Relaxed crystal structures

HgSn3SbAs (P21/m), relaxed in r2SCAN+rVV10:
{"group": "P2_1/m", "cell": {"a": 8.668, "b": 4.124, "c": 8.879, "beta": 93.54}, "sites": [["Hg", "2e", 0.1204, 0.25, 0.1598], ["Sn", "2e", 0.1469, 0.25, 0.8332], ["Sn", "2e", 0.615, 0.25, 0.8457], ["Sn", "2e", 0.6255, 0.25, 0.4911], ["Sb", "2e", 0.13, 0.25, 0.4922], ["As", "2e", 0.6186, 0.25, 0.1634]]}

KTi3SnSb2 (P-3m1), relaxed in r2SCAN+rVV10:
{"group": "P-3m1", "cell": {"a": 5.855, "c": 11.845}, "sites": [["K", "2d", "1/3", "2/3", 0.3948], ["Ti", "6i", 0.8339, 0.1661, 0.1089], ["Sn", "2d", "1/3", "2/3", 0.093], ["Sb", "2c", 0, 0, 0.3014], ["Sb", "2d", "2/3", "1/3", 0.2991]]}

CsNb3SnSb2 (P-3m1), relaxed in r2SCAN+rVV10:
{"group": "P-3m1", "cell": {"a": 5.872, "c": 12.707}, "sites": [["Cs", "2d", "1/3", "2/3", 0.4022], ["Nb", "6i", 0.8357, 0.1643, 0.1036], ["Sn", "2d", "1/3", "2/3", 0.0937], ["Sb", "2c", 0, 0, 0.2854], ["Sb", "2d", "2/3", "1/3", 0.2819]]}

CsNb3SnSb2 (C2/m), relaxed in r2SCAN+rVV10:
{"group": "C2/m", "cell": {"a": 9.959, "b": 6.081, "c": 12.633, "beta": 100.23}, "sites": [["Cs", "4i", 0.2257, 0, 0.4047], ["Nb", "4i", 0.6519, 0, 0.0963], ["Nb", "8j", 0.4063, 0.247, 0.1052], ["Sn", "4i", 0.1569, 0, 0.0957], ["Sb", "4i", 0.5371, 0, 0.2871], ["Sb", "4i", 0.8601, 0, 0.2848]]}

CsTa3SnSb2 (C2/m), relaxed in r2SCAN+rVV10:
{"group": "C2/m", "cell": {"a": 9.952, "b": 6.04, "c": 12.613, "beta": 100.46}, "sites": [["Cs", "4i", 0.2249, 0, 0.4038], ["Ta", "4i", 0.6495, 0, 0.0952], ["Ta", "8j", 0.4038, 0.2466, 0.1042], ["Sn", "4i", 0.1542, 0, 0.0976], ["Sb", "4i", 0.536, 0, 0.287], ["Sb", "4i", 0.8584, 0, 0.2843]]}

CsTa3W4SnSb2 (C2/m), relaxed in r2SCAN+rVV10:
{"group": "C2/m", "cell": {"a": 9.437, "b": 6.273, "c": 16.987, "beta": 97.9}, "sites": [["Cs", "4i", 0.2328, 0, 0.4336], ["Ta", "4i", 0.6736, 0, 0.1973], ["Ta", "8j", 0.4253, 0.2499, 0.2023], ["W", "4i", 0.894, 0, 0.066], ["W", "4i", 0.3888, 0, 0.0653], ["W", "8j", 0.1408, 0.2493, 0.0628], ["Sn", "4i", 0.1764, 0, 0.2075], ["Sb", "4i", 0.5452, 0, 0.3382], ["Sb", "4i", 0.8732, 0, 0.3382]]}

Cs3Ta6Sn2Sb4 (C2/m), relaxed in r2SCAN+rVV10:
{"group": "C2/m", "cell": {"a": 10.009, "b": 6.098, "c": 15.976, "beta": 115.04}, "sites": [["Cs", "4i", 0.3496, 0, 0.3251], ["Cs", "2c", 0, 0, 0.5], ["Ta", "4i", 0.6816, 0, 0.0802], ["Ta", "8j", 0.4406, 0.2465, 0.0896], ["Sn", "4i", 0.1863, 0, 0.0799], ["Sb", "4i", 0.6359, 0, 0.2454], ["Sb", "4i", 0.9556, 0, 0.242]]}

Cs3Ta14W8Sn2Sb4 (C2/m), relaxed in r2SCAN+rVV10:
{"group": "C2/m", "cell": {"a": 9.491, "b": 6.39, "c": 23.351, "beta": 96.35}, "sites": [["Cs", "4i", 0.9834, 0, 0.3981], ["Cs", "2d", 0, 0.5, 0.5], ["Ta", "4i", 0.4418, 0, 0.2431], ["Ta", "8j", 0.1914, 0.2503, 0.2439], ["Ta", "8j", 0.4133, 0.2478, 0.1411], ["Ta", "8j", 0.1382, 0.2502, 0.0484], ["W", "4i", 0.1637, 0, 0.1469], ["W", "4i", 0.6665, 0, 0.1467], ["W", "4i", 0.8883, 0, 0.0481], ["W", "4i", 0.3877, 0, 0.0474], ["Sn", "4i", 0.9417, 0, 0.2448], ["Sb", "4i", 0.3032, 0, 0.3426], ["Sb", "4i", 0.6325, 0, 0.343]]}

CsTa5W10SnSb2 (C2/m), relaxed in r2SCAN+rVV10:
{"group": "C2/m", "cell": {"a": 9.24, "b": 6.339, "c": 25.932, "beta": 95.05}, "sites": [["Cs", "4i", 0.239, 0, 0.4575], ["Ta", "4i", 0.7003, 0, 0.3018], ["Ta", "8j", 0.4511, 0.2499, 0.3044], ["Ta", "8j", 0.4073, 0.25, 0.1291], ["W", "4i", 0.9328, 0, 0.2168], ["W", "4i", 0.4254, 0, 0.2169], ["W", "8j", 0.1785, 0.2496, 0.2137], ["W", "4i", 0.1573, 0, 0.1288], ["W", "4i", 0.6572, 0, 0.1291], ["W", "4i", 0.8857, 0, 0.0417], ["W", "4i", 0.3851, 0, 0.0417], ["W", "8j", 0.1358, 0.2498, 0.0429], ["Sn", "4i", 0.2019, 0, 0.3082], ["Sb", "4i", 0.5589, 0, 0.3937], ["Sb", "4i", 0.8877, 0, 0.3936]]}

Cs3Ta18W12Sn2Sb4 (C2/m), relaxed in r2SCAN+rVV10:
{"group": "C2/m", "cell": {"a": 9.411, "b": 6.394, "c": 27.876, "beta": 94.89}, "sites": [["Cs", "4i", 0.9805, 0, 0.415], ["Cs", "2d", 0, 0.5, 0.5], ["Ta", "4i", 0.4473, 0, 0.2846], ["Ta", "8j", 0.1976, 0.25, 0.2853], ["Ta", "8j", 0.4258, 0.2479, 0.1994], ["Ta", "8j", 0.1559, 0.25, 0.1214], ["Ta", "8j", 0.3853, 0.2497, 0.0402], ["W", "4i", 0.1755, 0, 0.2038], ["W", "4i", 0.6782, 0, 0.2039], ["W", "4i", 0.9055, 0, 0.121], ["W", "4i", 0.4058, 0, 0.1205], ["W", "4i", 0.135, 0, 0.0405], ["W", "4i", 0.6355, 0, 0.0402], ["Sn", "4i", 0.9478, 0, 0.2863], ["Sb", "4i", 0.3038, 0, 0.3681], ["Sb", "4i", 0.6336, 0, 0.3682]]}

Cs3Ta18W12Sn2Sb4 (C2/m), relaxed in r2SCAN+rVV10:
{"group": "C2/m", "cell": {"a": 13.847, "b": 4.631, "c": 30.355, "beta": 99.12}, "sites": [["Cs", "4i", 0.2212, 0, 0.397], ["Cs", "2c", 0, 0, 0.5], ["Ta", "4i", 0.0933, 0, 0.0286], ["Ta", "4i", 0.4266, 0, 0.0286], ["Ta", "4i", 0.7599, 0, 0.0286], ["W", "4i", 0.2777, 0, 0.0798], ["W", "4i", 0.611, 0, 0.0799], ["W", "4i", 0.9444, 0, 0.0798], ["Ta", "4i", 0.1296, 0, 0.1332], ["Ta", "4i", 0.463, 0, 0.1333], ["Ta", "4i", 0.7962, 0, 0.1333], ["W", "4i", 0.3148, 0, 0.1868], ["W", "4i", 0.6484, 0, 0.1873], ["W", "4i", 0.9816, 0, 0.1868], ["Ta", "4i", 0.165, 0, 0.2351], ["Ta", "4i", 0.497, 0, 0.2357], ["Ta", "4i", 0.8334, 0, 0.2357], ["Sb", "4i", 0.3506, 0, 0.2975], ["Sn", "4i", 0.6877, 0, 0.3005], ["Sb", "4i", 0.0227, 0, 0.2975]]}
